Relaxed surfaces of NbGe31Te8Se24 (R3m)

Miller indices refer to the conventional cell with roughly a = 15.9 Å, c = 21.2 Å. A slab's termination, or an adsorbate's site, needn't be the most stable one. Unless it was free, the lattice is the bulk crystal's, which may come from another functional.

A (10-11) slab (62 Ge, 2 Nb, 48 Se and 16 Te atoms, net moment 2 μB), relaxed in r2SCAN+rVV10 with the first 32 atoms held:
128
Lattice="15.9015 0 0 0 16.9266 0 0 0 26.3495" pbc="T T F"
Se 3.987 2.613 13.219
Se 11.914 2.613 13.219
Se 0 6.823 13.218
Se 3.963 11.076 13.219
Se 11.938 11.076 13.219
Se 7.951 15.287 13.218
Te 0 2.716 13.285
Te 7.951 2.717 13.279
Te 3.98 6.947 13.281
Te 11.922 6.947 13.281
Te 0 11.18 13.279
Te 7.951 11.179 13.285
Te 3.971 15.41 13.281
Te 11.93 15.41 13.281
Se 7.951 6.825 13.392
Se 0 15.288 13.392
Ge 2.095 0.849 13.499
Ge 5.883 0.836 13.486
Ge 10.019 0.836 13.486
Ge 13.807 0.849 13.499
Ge 1.907 5.058 13.489
Ge 6.047 5.062 13.485
Ge 9.855 5.062 13.485
Ge 13.995 5.058 13.489
Ge 2.068 9.299 13.486
Ge 5.856 9.312 13.499
Ge 10.045 9.312 13.499
Ge 13.834 9.299 13.486
Ge 1.904 13.525 13.485
Ge 6.044 13.521 13.489
Ge 9.858 13.521 13.489
Ge 13.998 13.525 13.485
Te 7.951 2.588 7.223
Te 3.97 6.881 7.239
Te 11.932 6.881 7.239
Te 7.951 11.121 7.241
Te 0 2.66 7.264
Te 0 11.162 7.285
Te 3.881 15.281 7.276
Te 12.02 15.281 7.276
Se 3.952 2.503 7.52
Se 11.949 2.503 7.52
Se 0 6.764 7.543
Se 3.966 11.019 7.537
Se 11.936 11.019 7.537
Se 7.951 15.207 7.548
Ge 5.844 0.744 7.604
Ge 10.057 0.744 7.604
Ge 2.059 0.759 7.648
Ge 13.843 0.759 7.648
Ge 1.89 5.023 7.624
Ge 6.067 5.026 7.594
Ge 9.834 5.026 7.594
Ge 14.011 5.023 7.624
Se 7.951 6.776 7.563
Ge 2.07 9.267 7.625
Ge 5.853 9.27 7.604
Ge 10.049 9.27 7.604
Ge 13.831 9.267 7.625
Ge 6.035 13.479 7.632
Ge 9.866 13.479 7.632
Ge 1.456 13.86 7.797
Ge 14.446 13.86 7.797
Ge 3.973 2.935 10.038
Ge 7.951 2.947 9.993
Ge 11.929 2.935 10.038
Ge 0 2.965 10.014
Ge 3.972 7.207 10.014
Ge 11.929 7.207 10.014
Ge 0 11.428 10.046
Ge 3.99 11.417 10.033
Ge 7.951 11.418 10.008
Ge 11.911 11.417 10.033
Ge 0 15.491 10.049
Ge 3.953 15.659 10.03
Ge 11.949 15.659 10.03
Se 1.946 0.405 10.147
Se 13.956 0.405 10.147
Se 5.962 0.455 10.126
Se 9.939 0.455 10.126
Se 2.004 4.693 10.143
Se 5.947 4.671 10.107
Se 9.954 4.671 10.107
Se 13.898 4.693 10.143
Ge 0 7.172 10.062
Ge 7.951 7.2 10.089
Se 1.976 8.921 10.139
Se 13.926 8.921 10.139
Se 5.964 8.95 10.13
Se 9.938 8.95 10.13
Se 5.954 13.144 10.147
Se 9.948 13.144 10.147
Se 1.979 13.171 10.141
Se 13.923 13.171 10.141
Ge 7.951 15.654 10.057
Ge 3.91 3.033 15.775
Ge 11.992 3.033 15.775
Ge 0 7.28 15.783
Ge 3.997 11.544 15.775
Ge 11.904 11.544 15.775
Ge 7.951 15.737 15.782
Nb 0 15.616 15.946
Se 5.999 0.538 15.987
Se 9.903 0.538 15.987
Ge 0 3.01 15.995
Ge 7.951 3.146 16.008
Se 2.001 4.721 16.001
Se 13.9 4.721 16.001
Se 6.086 4.92 16.011
Se 9.815 4.92 16.011
Ge 3.971 7.335 16.009
Ge 11.93 7.335 16.009
Se 1.962 8.997 15.988
Se 5.985 8.955 16.012
Se 9.917 8.955 16.012
Se 13.939 8.997 15.988
Ge 7.951 11.469 15.998
Ge 0 11.599 15.999
Se 5.945 13.189 15.999
Se 9.956 13.189 15.999
Se 1.841 13.405 16.028
Se 14.06 13.405 16.028
Ge 3.995 15.813 16.008
Ge 11.906 15.813 16.008
Se 2.002 0.527 16.052
Se 13.899 0.527 16.052
Nb 7.951 7.07 16.212
Se 7.951 7.012 18.508

A (10-11) slab (62 Ge, 2 Nb, 48 Se and 16 Te atoms), relaxed in r2SCAN+rVV10 with the first 64 atoms held:
128
Lattice="15.9015 0 0 0 16.9266 0 0 0 23.7142" pbc="T T F"
Se 1.983 1.688 10.247
Se 13.919 1.688 10.247
Se 5.968 10.151 10.247
Se 9.933 10.151 10.247
Se 5.964 1.75 10.268
Se 9.937 1.75 10.268
Se 1.973 5.952 10.285
Se 13.929 5.952 10.285
Se 6.103 6.083 10.253
Se 9.798 6.083 10.253
Se 1.987 10.213 10.268
Se 13.915 10.213 10.268
Se 5.978 14.415 10.285
Se 9.924 14.415 10.285
Se 1.848 14.547 10.253
Se 14.054 14.547 10.253
Ge 3.985 0.066 10.422
Ge 11.916 0.066 10.422
Ge 0 4.226 10.444
Ge 7.951 4.267 10.427
Nb 7.951 8.27 10.394
Ge 3.966 8.53 10.422
Ge 11.936 8.53 10.422
Ge 0 12.731 10.427
Ge 7.951 12.689 10.444
Nb 0 16.733 10.394
Ge 7.951 0.014 10.524
Ge 0 8.477 10.524
Ge 3.96 4.28 10.561
Ge 11.941 4.28 10.561
Ge 3.99 12.744 10.561
Ge 11.911 12.744 10.561
Se 7.951 8.289 13.132
Se 0 16.752 13.132
Se 3.953 4.092 13.166
Se 11.949 4.092 13.166
Te 0 4.213 13.239
Te 7.951 4.21 13.232
Se 0 8.342 13.175
Te 3.98 8.443 13.235
Te 11.921 8.443 13.235
Se 3.998 12.555 13.166
Se 11.904 12.555 13.166
Te 0 12.673 13.232
Te 7.951 12.676 13.239
Se 7.951 16.805 13.175
Te 3.97 16.906 13.235
Te 11.931 16.906 13.235
Ge 2.04 2.31 13.413
Ge 5.876 2.324 13.436
Ge 10.026 2.324 13.436
Ge 13.861 2.31 13.413
Ge 1.911 6.573 13.45
Ge 13.99 6.573 13.45
Ge 2.075 10.787 13.436
Ge 5.911 10.773 13.413
Ge 9.991 10.773 13.413
Ge 13.826 10.787 13.436
Ge 6.04 15.036 13.45
Ge 9.862 15.036 13.45
Ge 6.06 6.562 13.47
Ge 9.841 6.562 13.47
Ge 1.891 15.025 13.47
Ge 14.011 15.025 13.47
Te 0 3.851 7.525
Te 7.951 3.863 7.504
Te 3.963 8.085 7.508
Te 11.939 8.085 7.508
Te 0 12.327 7.504
Te 7.951 12.314 7.525
Te 3.988 16.549 7.508
Te 11.913 16.549 7.508
Ge 2.128 2.08 7.734
Ge 5.839 2.077 7.734
Ge 10.062 2.077 7.734
Ge 13.773 2.08 7.734
Ge 1.869 6.285 7.743
Ge 6.058 6.268 7.694
Ge 9.844 6.268 7.694
Ge 14.033 6.285 7.743
Ge 2.112 10.54 7.734
Ge 5.822 10.543 7.734
Ge 10.079 10.543 7.734
Ge 13.79 10.54 7.734
Ge 1.893 14.732 7.694
Ge 6.082 14.749 7.743
Ge 9.82 14.749 7.743
Ge 14.008 14.732 7.694
Se 0 7.99 7.842
Se 7.951 7.979 7.751
Se 0 16.443 7.751
Se 7.951 16.453 7.842
Se 3.99 3.798 7.853
Se 11.911 3.798 7.853
Se 3.961 12.262 7.853
Se 11.941 12.262 7.853
Ge 7.951 0.345 15.82
Ge 0 0.38 15.81
Ge 3.956 4.565 15.815
Ge 11.946 4.565 15.815
Ge 0 8.808 15.82
Ge 7.951 8.844 15.81
Ge 3.995 13.028 15.815
Ge 11.906 13.028 15.815
Ge 3.975 0.369 16.007
Ge 11.927 0.369 16.007
Se 1.963 2.04 15.974
Se 5.979 2.028 15.983
Se 9.923 2.028 15.983
Se 13.938 2.04 15.974
Ge 0 4.599 16.019
Ge 7.951 4.603 16.002
Se 2.007 6.258 15.996
Se 5.942 6.262 15.991
Se 9.96 6.262 15.991
Se 13.895 6.258 15.996
Ge 3.976 8.832 16.007
Ge 11.925 8.832 16.007
Se 1.972 10.492 15.983
Se 5.987 10.503 15.974
Se 9.914 10.503 15.974
Se 13.93 10.492 15.983
Ge 0 13.066 16.002
Ge 7.951 13.062 16.019
Se 2.009 14.725 15.991
Se 5.944 14.722 15.996
Se 9.957 14.722 15.996
Se 13.893 14.725 15.991
